Relaxed structures from a DFT study of a neutral C atom on Si's site in Cl-covered Si(001)-2×1

They can include metastable forms and reference structures, such as a clean host or a free molecule. Learned potentials proposed many of the starting structures, and made any amorphous part.

A slab (CCl16H32Si223), relaxed in r2SCAN+rVV10 with the first 64 atoms held:
272
Lattice="15.3748 0 0 0 15.3748 0 0 0 32.5" pbc="T T F"
H 1.133 1.922 6
H 2.711 1.922 6
H 4.977 1.922 6
H 6.554 1.922 6
H 8.82 1.922 6
H 10.398 1.922 6
H 12.664 1.922 6
H 14.242 1.922 6
H 1.133 5.766 6
H 2.711 5.766 6
H 4.977 5.766 6
H 6.554 5.766 6
H 8.82 5.766 6
H 10.398 5.766 6
H 12.664 5.766 6
H 14.242 5.766 6
H 1.133 9.609 6
H 2.711 9.609 6
H 4.977 9.609 6
H 6.554 9.609 6
H 8.82 9.609 6
H 10.398 9.609 6
H 12.664 9.609 6
H 14.242 9.609 6
H 1.133 13.453 6
H 2.711 13.453 6
H 4.977 13.453 6
H 6.554 13.453 6
H 8.82 13.453 6
H 10.398 13.453 6
H 12.664 13.453 6
H 14.242 13.453 6
Si 0 1.922 6.968
Si 3.844 1.922 6.968
Si 7.687 1.922 6.968
Si 11.531 1.922 6.968
Si 0 5.766 6.968
Si 3.844 5.766 6.968
Si 7.687 5.766 6.968
Si 11.531 5.766 6.968
Si 0 9.609 6.968
Si 3.844 9.609 6.968
Si 7.687 9.609 6.968
Si 11.531 9.609 6.968
Si 0 13.453 6.968
Si 3.844 13.453 6.968
Si 7.687 13.453 6.968
Si 11.531 13.453 6.968
Si 0 0 8.327
Si 3.844 0 8.327
Si 7.687 0 8.327
Si 11.531 0 8.327
Si 0 3.844 8.327
Si 3.844 3.844 8.327
Si 7.687 3.844 8.327
Si 11.531 3.844 8.327
Si 0 7.687 8.327
Si 3.844 7.687 8.327
Si 7.687 7.687 8.327
Si 11.531 7.687 8.327
Si 0 11.531 8.327
Si 3.844 11.531 8.327
Si 7.687 11.531 8.327
Si 11.531 11.531 8.327
Si 1.922 0 9.68
Si 5.765 0 9.687
Si 9.609 0 9.681
Si 13.453 0 9.687
Si 1.922 3.844 9.68
Si 5.765 3.843 9.688
Si 9.609 3.843 9.682
Si 13.453 3.843 9.688
Si 1.922 7.687 9.681
Si 5.765 7.687 9.688
Si 9.609 7.687 9.682
Si 13.453 7.687 9.688
Si 1.922 11.531 9.68
Si 5.765 11.532 9.688
Si 9.609 11.532 9.682
Si 13.453 11.532 9.688
Si 1.922 1.921 11.035
Si 5.764 1.921 11.049
Si 9.609 1.921 11.038
Si 13.454 1.92 11.049
Si 1.922 5.765 11.036
Si 5.765 5.765 11.048
Si 9.609 5.765 11.037
Si 13.454 5.765 11.048
Si 1.922 9.61 11.036
Si 5.765 9.61 11.048
Si 9.609 9.61 11.037
Si 13.454 9.61 11.048
Si 1.922 13.454 11.035
Si 5.764 13.454 11.049
Si 9.609 13.454 11.038
Si 13.454 13.455 11.049
Si 0.01 1.918 12.401
Si 3.834 1.92 12.401
Si 7.693 1.92 12.401
Si 11.525 1.92 12.402
Si 0.008 5.764 12.402
Si 3.836 5.765 12.402
Si 7.693 5.764 12.401
Si 11.525 5.765 12.401
Si 0.008 9.611 12.402
Si 3.836 9.611 12.402
Si 7.693 9.61 12.401
Si 11.525 9.611 12.401
Si 0.01 13.456 12.401
Si 3.834 13.455 12.401
Si 7.693 13.455 12.401
Si 11.525 13.455 12.401
Si 0.017 0 13.767
Si 3.827 0 13.763
Si 7.695 0 13.763
Si 11.522 0 13.764
Si 0.013 3.839 13.758
Si 3.831 3.842 13.76
Si 7.696 3.841 13.759
Si 11.523 3.842 13.76
Si 0.013 7.687 13.759
Si 3.831 7.688 13.759
Si 7.696 7.687 13.758
Si 11.523 7.688 13.759
Si 0.013 11.535 13.758
Si 3.831 11.534 13.76
Si 7.696 11.533 13.759
Si 11.523 11.534 13.759
Si 5.758 0 15.097
Si 9.608 0 15.143
Si 13.458 0 15.1
Si 1.921 3.839 15.143
Si 5.763 3.84 15.096
Si 9.609 3.84 15.137
Si 13.457 3.837 15.095
Si 1.921 7.687 15.144
Si 5.763 7.687 15.094
Si 9.61 7.687 15.136
Si 13.456 7.687 15.095
Si 1.921 11.536 15.143
Si 5.763 11.535 15.096
Si 9.609 11.535 15.137
Si 13.457 11.537 15.095
Si 1.924 0 15.16
Si 5.758 1.919 16.449
Si 5.761 5.763 16.442
Si 13.462 5.76 16.439
Si 5.761 9.611 16.442
Si 13.462 9.615 16.439
Si 5.758 13.455 16.449
Si 1.924 1.927 16.528
Si 9.608 1.922 16.511
Si 13.457 1.919 16.452
Si 1.92 5.761 16.508
Si 9.61 5.763 16.5
Si 1.92 9.613 16.508
Si 9.61 9.612 16.5
Si 1.924 13.448 16.528
Si 9.608 13.453 16.511
Si 13.457 13.456 16.452
Si 7.647 1.917 17.834
Si 11.565 1.915 17.838
Si 3.873 5.761 17.835
Si 7.653 5.762 17.824
Si 11.57 5.755 17.818
Si 15.344 5.763 17.84
Si 3.873 9.613 17.835
Si 7.653 9.613 17.824
Si 11.57 9.619 17.818
Si 15.344 9.612 17.84
Si 7.647 13.458 17.834
Si 11.565 13.459 17.838
Si 3.882 1.929 17.859
Si 15.34 1.927 17.854
Si 3.882 13.445 17.859
Si 15.34 13.448 17.854
Si 3.893 0 19.212
Si 7.638 0 19.202
Si 11.569 0 19.21
Si 15.325 0 19.209
Si 7.627 3.841 19.184
Si 11.583 3.84 19.188
Si 3.901 3.858 19.221
Si 15.323 3.852 19.216
Si 3.88 7.687 19.182
Si 7.637 7.687 19.173
Si 11.602 7.687 19.152
Si 15.335 7.687 19.196
Si 3.901 11.517 19.221
Si 7.627 11.534 19.184
Si 11.583 11.535 19.188
Si 15.323 11.522 19.216
Si 9.601 3.815 20.422
Si 9.634 7.687 20.387
Si 9.601 11.559 20.422
Si 1.92 0 20.47
Si 9.598 0 20.478
Si 1.924 3.85 20.473
Si 1.925 7.687 20.465
Si 1.924 11.525 20.473
Si 5.754 7.687 20.618
Si 13.453 7.687 20.633
Si 5.771 0 20.662
Si 13.446 0 20.659
Si 5.785 3.872 20.68
Si 13.438 3.857 20.668
Si 5.785 11.503 20.68
Si 13.438 11.518 20.668
Si 9.626 5.756 21.69
Si 9.626 9.619 21.69
Si 1.919 1.923 21.796
Si 9.598 1.93 21.797
Si 1.929 5.771 21.801
Si 1.929 9.603 21.802
Si 9.598 13.445 21.797
Si 1.919 13.451 21.796
Si 5.771 1.934 22.049
Si 5.771 13.441 22.049
Si 13.444 1.927 22.051
Si 5.802 5.822 22.07
Si 13.428 5.795 22.057
Si 5.802 9.553 22.07
Si 13.428 9.58 22.057
Si 13.444 13.448 22.051
Si 7.887 5.995 23.233
Si 7.887 9.38 23.233
Si 0.094 1.924 23.286
Si 3.748 1.925 23.282
Si 11.421 1.933 23.289
Si 7.781 1.988 23.299
Si 0.09 5.772 23.28
Si 3.761 5.782 23.296
Si 11.367 5.793 23.257
Si 0.09 9.603 23.281
Si 3.761 9.593 23.296
Si 11.367 9.582 23.257
Si 3.748 13.45 23.282
Si 7.781 13.387 23.299
Si 11.421 13.442 23.289
Si 0.093 13.45 23.286
C 8.402 7.687 24.085
Si 10.407 7.687 24.337
Si 0.714 0 24.498
Si 3.132 0 24.495
Si 8.384 0 24.494
Si 10.802 0 24.492
Si 0.715 3.85 24.494
Si 3.135 3.85 24.493
Si 10.803 3.873 24.482
Si 8.394 3.992 24.481
Si 0.698 7.687 24.502
Si 3.114 7.687 24.524
Si 8.394 11.383 24.481
Si 0.715 11.524 24.494
Si 3.135 11.525 24.494
Si 10.802 11.502 24.483
Cl 7.514 7.687 25.682
Cl 0.012 0 26.433
Cl 3.838 0 26.429
Cl 7.694 0 26.434
Cl 11.506 0 26.426
Cl 0.02 3.849 26.432
Cl 3.832 3.839 26.431
Cl 11.543 3.902 26.404
Cl 7.687 3.955 26.415
Cl 10.783 7.687 26.353
Cl 15.302 7.687 26.413
Cl 7.687 11.419 26.415
Cl 0.021 11.525 26.432
Cl 3.832 11.537 26.431
Cl 11.543 11.473 26.404
Cl 3.788 7.687 26.47

A slab (CCl16H32Si223), relaxed in r2SCAN+rVV10 with the first 64 atoms held:
272
Lattice="15.3748 0 0 0 15.3748 0 0 0 32.5" pbc="T T F"
H 1.133 1.922 6
H 2.711 1.922 6
H 4.977 1.922 6
H 6.554 1.922 6
H 8.82 1.922 6
H 10.398 1.922 6
H 12.664 1.922 6
H 14.242 1.922 6
H 1.133 5.766 6
H 2.711 5.766 6
H 4.977 5.766 6
H 6.554 5.766 6
H 8.82 5.766 6
H 10.398 5.766 6
H 12.664 5.766 6
H 14.242 5.766 6
H 1.133 9.609 6
H 2.711 9.609 6
H 4.977 9.609 6
H 6.554 9.609 6
H 8.82 9.609 6
H 10.398 9.609 6
H 12.664 9.609 6
H 14.242 9.609 6
H 1.133 13.453 6
H 2.711 13.453 6
H 4.977 13.453 6
H 6.554 13.453 6
H 8.82 13.453 6
H 10.398 13.453 6
H 12.664 13.453 6
H 14.242 13.453 6
Si 0 1.922 6.968
Si 3.844 1.922 6.968
Si 7.687 1.922 6.968
Si 11.531 1.922 6.968
Si 0 5.766 6.968
Si 3.844 5.766 6.968
Si 7.687 5.766 6.968
Si 11.531 5.766 6.968
Si 0 9.609 6.968
Si 3.844 9.609 6.968
Si 7.687 9.609 6.968
Si 11.531 9.609 6.968
Si 0 13.453 6.968
Si 3.844 13.453 6.968
Si 7.687 13.453 6.968
Si 11.531 13.453 6.968
Si 0 0 8.327
Si 3.844 0 8.327
Si 7.687 0 8.327
Si 11.531 0 8.327
Si 0 3.844 8.327
Si 3.844 3.844 8.327
Si 7.687 3.844 8.327
Si 11.531 3.844 8.327
Si 0 7.687 8.327
Si 3.844 7.687 8.327
Si 7.687 7.687 8.327
Si 11.531 7.687 8.327
Si 0 11.531 8.327
Si 3.844 11.531 8.327
Si 7.687 11.531 8.327
Si 11.531 11.531 8.327
Si 1.921 -0.001 9.682
Si 5.765 0 9.687
Si 9.61 -0.001 9.682
Si 13.454 -0.001 9.688
Si 1.921 3.844 9.681
Si 5.765 3.844 9.687
Si 9.61 3.844 9.681
Si 13.453 3.844 9.687
Si 1.921 7.687 9.681
Si 5.765 7.688 9.687
Si 9.61 7.687 9.681
Si 13.453 7.687 9.687
Si 1.921 11.532 9.682
Si 5.765 11.532 9.687
Si 9.61 11.532 9.682
Si 13.454 11.532 9.688
Si 1.92 1.922 11.035
Si 5.765 1.922 11.047
Si 9.611 1.922 11.036
Si 13.454 1.922 11.047
Si 1.92 5.766 11.037
Si 5.765 5.766 11.048
Si 9.611 5.766 11.037
Si 13.454 5.766 11.048
Si 1.92 9.609 11.035
Si 5.765 9.61 11.047
Si 9.611 9.609 11.036
Si 13.454 9.609 11.047
Si 1.917 13.453 11.04
Si 5.765 13.453 11.049
Si 9.612 13.453 11.039
Si 13.457 13.453 11.052
Si 0.006 1.923 12.401
Si 3.834 1.922 12.399
Si 7.694 1.921 12.398
Si 11.527 1.923 12.4
Si 0.006 5.765 12.404
Si 3.835 5.766 12.4
Si 7.694 5.765 12.399
Si 11.527 5.766 12.401
Si 0.006 9.608 12.401
Si 3.834 9.61 12.399
Si 7.694 9.609 12.398
Si 11.527 9.609 12.4
Si 0.007 13.453 12.414
Si 3.834 13.453 12.4
Si 7.695 13.453 12.401
Si 11.53 13.453 12.404
Si 0.009 0.008 13.769
Si 3.828 0.001 13.757
Si 7.698 0.001 13.759
Si 11.526 0.002 13.761
Si 0.011 3.842 13.763
Si 3.831 3.844 13.758
Si 7.698 3.843 13.757
Si 11.524 3.844 13.76
Si 0.011 7.688 13.763
Si 3.831 7.688 13.758
Si 7.698 7.688 13.757
Si 11.524 7.688 13.76
Si 0.009 11.522 13.769
Si 3.828 11.531 13.758
Si 7.698 11.529 13.759
Si 11.527 11.53 13.761
Si 1.922 0.007 15.149
Si 5.76 0.002 15.089
Si 9.613 0 15.136
Si 13.453 0.01 15.11
Si 1.922 3.843 15.143
Si 5.764 3.843 15.091
Si 9.611 3.843 15.135
Si 13.454 3.843 15.102
Si 1.923 7.688 15.143
Si 5.764 7.688 15.091
Si 9.611 7.688 15.135
Si 13.454 7.688 15.102
Si 1.922 11.524 15.149
Si 5.761 11.53 15.089
Si 9.613 11.531 15.136
Si 13.453 11.521 15.11
Si 5.761 1.921 16.441
Si 5.765 5.766 16.438
Si 13.46 5.766 16.45
Si 5.762 9.61 16.441
Si 5.755 13.453 16.433
Si 13.456 13.453 16.447
Si 1.931 1.93 16.524
Si 9.614 1.921 16.503
Si 13.45 1.933 16.47
Si 1.924 5.766 16.508
Si 9.61 5.766 16.5
Si 1.931 9.601 16.524
Si 9.614 9.61 16.503
Si 13.45 9.598 16.47
Si 1.907 13.453 16.506
Si 9.611 13.453 16.501
Si 7.655 1.914 17.818
Si 3.879 5.765 17.832
Si 7.655 5.766 17.823
Si 11.565 5.765 17.828
Si 15.35 5.766 17.842
Si 7.656 9.618 17.818
Si 3.862 13.453 17.819
Si 7.648 13.453 17.814
Si 11.567 13.453 17.828
Si 3.891 1.938 17.856
Si 11.551 1.934 17.857
Si 15.351 1.928 17.851
Si 3.891 9.593 17.856
Si 11.551 9.597 17.857
Si 15.351 9.604 17.851
Si 15.334 13.453 17.851
Si 15.317 0.005 19.211
Si 7.641 3.834 19.168
Si 3.922 3.871 19.221
Si 11.568 3.87 19.215
Si 15.351 3.852 19.211
Si 3.922 7.66 19.221
Si 7.641 7.697 19.168
Si 11.568 7.661 19.215
Si 15.351 7.679 19.21
Si 3.876 11.538 19.182
Si 7.63 11.539 19.175
Si 11.575 11.536 19.194
Si 15.317 11.527 19.211
Si 3.876 15.368 19.182
Si 7.63 15.367 19.175
Si 11.575 15.37 19.194
Si 9.597 11.552 20.434
Si 9.597 15.354 20.434
Si 1.917 0.001 20.461
Si 1.952 3.856 20.478
Si 9.578 3.869 20.463
Si 1.952 7.675 20.478
Si 9.578 7.662 20.463
Si 1.917 11.53 20.461
Si 13.461 3.845 20.641
Si 13.461 7.686 20.641
Si 5.75 11.546 20.619
Si 5.75 15.36 20.618
Si 13.436 0.008 20.666
Si 5.817 3.88 20.672
Si 5.817 7.651 20.672
Si 13.436 11.523 20.666
Si 9.596 1.909 21.727
Si 9.596 9.622 21.727
Si 1.925 1.923 21.79
Si 2.044 5.766 21.825
Si 1.925 9.608 21.79
Si 1.909 13.453 21.787
Si 9.585 13.453 21.79
Si 9.436 5.766 21.852
Si 5.739 1.912 21.984
Si 13.473 5.766 22.018
Si 5.739 9.619 21.984
Si 5.756 13.453 22.029
Si 13.429 1.942 22.058
Si 6.097 5.766 22.144
Si 13.429 9.589 22.058
Si 13.431 13.453 22.054
C 7.875 5.766 23.078
Si 7.755 2.006 23.174
Si 11.414 5.766 23.22
Si 7.755 9.525 23.174
Si 0.096 1.931 23.276
Si 3.753 1.924 23.278
Si 11.375 1.952 23.268
Si 0.146 5.766 23.257
Si 3.933 5.766 23.328
Si 0.096 9.6 23.276
Si 3.753 9.607 23.278
Si 11.375 9.58 23.268
Si 0.086 13.453 23.281
Si 3.738 13.453 23.269
Si 7.762 13.453 23.289
Si 11.401 13.453 23.289
Si 8.262 4.142 24.113
Si 8.262 7.389 24.113
Si 10.666 3.909 24.409
Si 10.666 7.622 24.409
Si 0.711 0.005 24.488
Si 3.129 0 24.487
Si 10.777 0.023 24.482
Si 8.361 0.08 24.469
Si 0.744 3.853 24.479
Si 3.169 3.854 24.504
Si 0.743 7.678 24.479
Si 3.169 7.677 24.504
Si 0.711 11.526 24.488
Si 3.128 11.531 24.487
Si 8.361 11.451 24.469
Si 10.777 11.508 24.482
Cl 7.331 4.107 25.949
Cl 7.331 7.423 25.949
Cl 0.005 0.006 26.422
Cl 11.483 0.027 26.416
Cl 7.65 0.101 26.401
Cl 0.004 3.856 26.402
Cl 11.135 3.865 26.413
Cl 0.003 7.674 26.401
Cl 11.136 7.667 26.412
Cl 7.65 11.43 26.401
Cl 0.005 11.525 26.422
Cl 3.829 11.545 26.422
Cl 11.483 11.504 26.416
Cl 3.83 15.361 26.422
Cl 3.765 3.795 26.474
Cl 3.766 7.737 26.474

A slab (CCl16H32Si223), relaxed in r2SCAN+rVV10 with the first 64 atoms held:
272
Lattice="15.3748 0 0 0 15.3748 0 0 0 32.5" pbc="T T F"
H 1.133 1.922 6
H 2.711 1.922 6
H 4.977 1.922 6
H 6.554 1.922 6
H 8.82 1.922 6
H 10.398 1.922 6
H 12.664 1.922 6
H 14.242 1.922 6
H 1.133 5.766 6
H 2.711 5.766 6
H 4.977 5.766 6
H 6.554 5.766 6
H 8.82 5.766 6
H 10.398 5.766 6
H 12.664 5.766 6
H 14.242 5.766 6
H 1.133 9.609 6
H 2.711 9.609 6
H 4.977 9.609 6
H 6.554 9.609 6
H 8.82 9.609 6
H 10.398 9.609 6
H 12.664 9.609 6
H 14.242 9.609 6
H 1.133 13.453 6
H 2.711 13.453 6
H 4.977 13.453 6
H 6.554 13.453 6
H 8.82 13.453 6
H 10.398 13.453 6
H 12.664 13.453 6
H 14.242 13.453 6
Si 0 1.922 6.968
Si 3.844 1.922 6.968
Si 7.687 1.922 6.968
Si 11.531 1.922 6.968
Si 0 5.766 6.968
Si 3.844 5.766 6.968
Si 7.687 5.766 6.968
Si 11.531 5.766 6.968
Si 0 9.609 6.968
Si 3.844 9.609 6.968
Si 7.687 9.609 6.968
Si 11.531 9.609 6.968
Si 0 13.453 6.968
Si 3.844 13.453 6.968
Si 7.687 13.453 6.968
Si 11.531 13.453 6.968
Si 0 0 8.327
Si 3.844 0 8.327
Si 7.687 0 8.327
Si 11.531 0 8.327
Si 0 3.844 8.327
Si 3.844 3.844 8.327
Si 7.687 3.844 8.327
Si 11.531 3.844 8.327
Si 0 7.687 8.327
Si 3.844 7.687 8.327
Si 7.687 7.687 8.327
Si 11.531 7.687 8.327
Si 0 11.531 8.327
Si 3.844 11.531 8.327
Si 7.687 11.531 8.327
Si 11.531 11.531 8.327
Si 1.922 -0.001 9.681
Si 5.766 -0.001 9.688
Si 9.609 -0.001 9.681
Si 1.922 3.844 9.68
Si 5.766 3.843 9.687
Si 9.609 3.844 9.68
Si 13.453 3.843 9.688
Si 1.922 7.688 9.68
Si 5.766 7.688 9.687
Si 9.609 7.688 9.68
Si 13.453 7.688 9.688
Si 1.922 11.532 9.681
Si 5.766 11.532 9.688
Si 9.609 11.532 9.681
Si 13.453 11.535 9.69
Si 13.453 15.371 9.69
Si 1.922 1.921 11.035
Si 5.766 1.921 11.048
Si 9.609 1.921 11.035
Si 13.453 1.92 11.047
Si 1.922 5.766 11.035
Si 5.766 5.766 11.047
Si 9.61 5.766 11.035
Si 13.453 5.766 11.049
Si 1.922 9.61 11.035
Si 5.766 9.61 11.048
Si 9.609 9.61 11.035
Si 13.453 9.611 11.047
Si 1.922 13.453 11.038
Si 9.609 13.453 11.038
Si 5.766 13.453 11.052
Si 13.453 13.453 11.061
Si 0.007 1.92 12.399
Si 3.836 1.922 12.399
Si 7.695 1.921 12.399
Si 11.524 1.921 12.399
Si 0.008 5.765 12.401
Si 3.836 5.766 12.399
Si 7.695 5.765 12.399
Si 11.523 5.766 12.401
Si 0.007 9.61 12.399
Si 3.836 9.61 12.399
Si 7.695 9.609 12.399
Si 11.524 9.611 12.399
Si 0.014 13.453 12.412
Si 3.836 13.453 12.404
Si 7.695 13.453 12.405
Si 11.517 13.453 12.412
Si 0.017 0.005 13.767
Si 3.832 0.003 13.761
Si 7.7 0.002 13.762
Si 11.514 0.006 13.767
Si 0.011 3.841 13.756
Si 3.833 3.844 13.756
Si 7.699 3.843 13.756
Si 11.52 3.842 13.756
Si 0.011 7.689 13.756
Si 3.833 7.688 13.756
Si 7.699 7.687 13.756
Si 11.52 7.69 13.756
Si 0.017 11.525 13.767
Si 3.832 11.529 13.762
Si 7.7 11.528 13.762
Si 11.514 11.526 13.767
Si 5.766 0.004 15.094
Si 13.453 0 15.094
Si 1.922 3.842 15.137
Si 5.766 3.844 15.091
Si 9.61 3.842 15.137
Si 13.453 3.841 15.091
Si 1.922 7.689 15.137
Si 5.766 7.687 15.091
Si 9.61 7.689 15.137
Si 13.453 7.69 15.091
Si 5.766 11.527 15.094
Si 13.453 11.531 15.094
Si 1.929 0.011 15.155
Si 9.602 0.011 15.156
Si 1.929 11.52 15.155
Si 9.602 11.52 15.155
Si 5.766 1.926 16.445
Si 13.453 1.92 16.441
Si 5.766 5.766 16.438
Si 13.453 5.766 16.435
Si 5.766 9.605 16.445
Si 13.453 9.611 16.441
Si 5.766 13.453 16.433
Si 13.453 13.453 16.444
Si 1.938 1.939 16.531
Si 9.593 1.939 16.531
Si 1.917 5.766 16.496
Si 9.614 5.766 16.496
Si 1.938 9.593 16.531
Si 9.593 9.593 16.53
Si 1.917 13.453 16.509
Si 9.614 13.453 16.509
Si 11.565 1.92 17.833
Si 15.341 1.921 17.833
Si 3.869 5.765 17.818
Si 7.662 5.766 17.818
Si 11.567 5.765 17.825
Si 15.339 5.766 17.825
Si 11.565 9.611 17.833
Si 15.341 9.611 17.833
Si 3.877 13.453 17.82
Si 7.654 13.453 17.82
Si 11.57 13.453 17.841
Si 15.336 13.453 17.84
Si 3.904 1.95 17.865
Si 7.627 1.95 17.865
Si 3.904 9.581 17.865
Si 7.627 9.581 17.865
Si 3.892 -0.001 19.178
Si 7.639 -0.001 19.178
Si 11.584 0.002 19.199
Si 15.322 0.002 19.199
Si 11.583 3.844 19.183
Si 15.323 3.844 19.183
Si 3.931 3.892 19.23
Si 7.601 3.893 19.23
Si 3.931 7.639 19.23
Si 7.601 7.639 19.23
Si 11.583 7.687 19.183
Si 15.323 7.687 19.183
Si 3.892 11.532 19.178
Si 7.64 11.533 19.178
Si 11.584 11.529 19.199
Si 15.322 11.529 19.199
Si 1.927 3.842 20.421
Si 9.605 3.842 20.422
Si 1.927 7.689 20.421
Si 9.605 7.689 20.422
Si 1.926 11.537 20.442
Si 9.605 11.537 20.443
Si 1.926 15.369 20.442
Si 9.605 15.369 20.443
Si 5.766 0.029 20.615
Si 13.453 3.847 20.64
Si 13.453 7.684 20.64
Si 5.766 11.502 20.615
Si 13.453 0.013 20.666
Si 13.453 11.518 20.666
Si 5.766 4.103 20.776
Si 5.766 7.428 20.776
Si 2.007 5.765 21.726
Si 9.524 5.766 21.726
Si 1.936 1.921 21.753
Si 9.595 1.921 21.754
Si 1.936 9.61 21.753
Si 9.595 9.61 21.754
Si 1.925 13.453 21.779
Si 9.606 13.453 21.779
C 5.766 5.765 21.924
Si 5.766 1.995 21.982
Si 13.453 5.766 22.029
Si 5.766 9.536 21.982
Si 5.766 13.453 22.017
Si 13.453 13.453 22.047
Si 13.453 1.948 22.062
Si 13.453 9.583 22.062
Si 4.043 5.765 22.992
Si 7.489 5.766 22.992
Si 3.775 1.905 23.226
Si 7.757 1.906 23.227
Si 0.16 5.766 23.22
Si 11.371 5.766 23.22
Si 3.775 9.625 23.226
Si 7.757 9.626 23.227
Si 0.137 1.945 23.27
Si 11.395 1.945 23.27
Si 0.137 9.586 23.27
Si 11.395 9.586 23.27
Si 0.106 13.453 23.278
Si 3.755 13.453 23.266
Si 7.777 13.453 23.266
Si 11.426 13.453 23.278
Si 3.299 3.914 24.326
Si 8.233 3.914 24.327
Si 3.299 7.617 24.326
Si 8.233 7.618 24.327
Si 0.858 3.885 24.422
Si 10.674 3.885 24.423
Si 0.858 7.646 24.422
Si 10.674 7.646 24.423
Si 0.733 0.011 24.48
Si 3.149 0.007 24.475
Si 8.383 0.007 24.475
Si 10.799 0.011 24.48
Si 0.733 11.52 24.48
Si 3.149 11.524 24.475
Si 8.383 11.524 24.475
Si 10.799 11.52 24.48
Cl 3.98 3.93 26.27
Cl 7.553 3.93 26.271
Cl 3.979 7.602 26.27
Cl 7.553 7.601 26.271
Cl 0.027 0.016 26.414
Cl 3.862 0.026 26.405
Cl 7.672 0.026 26.406
Cl 11.505 0.015 26.414
Cl 0.246 3.875 26.388
Cl 11.282 3.875 26.39
Cl 0.247 7.656 26.389
Cl 11.282 7.656 26.39
Cl 0.027 11.515 26.414
Cl 3.861 11.505 26.405
Cl 7.671 11.505 26.406
Cl 11.505 11.516 26.414
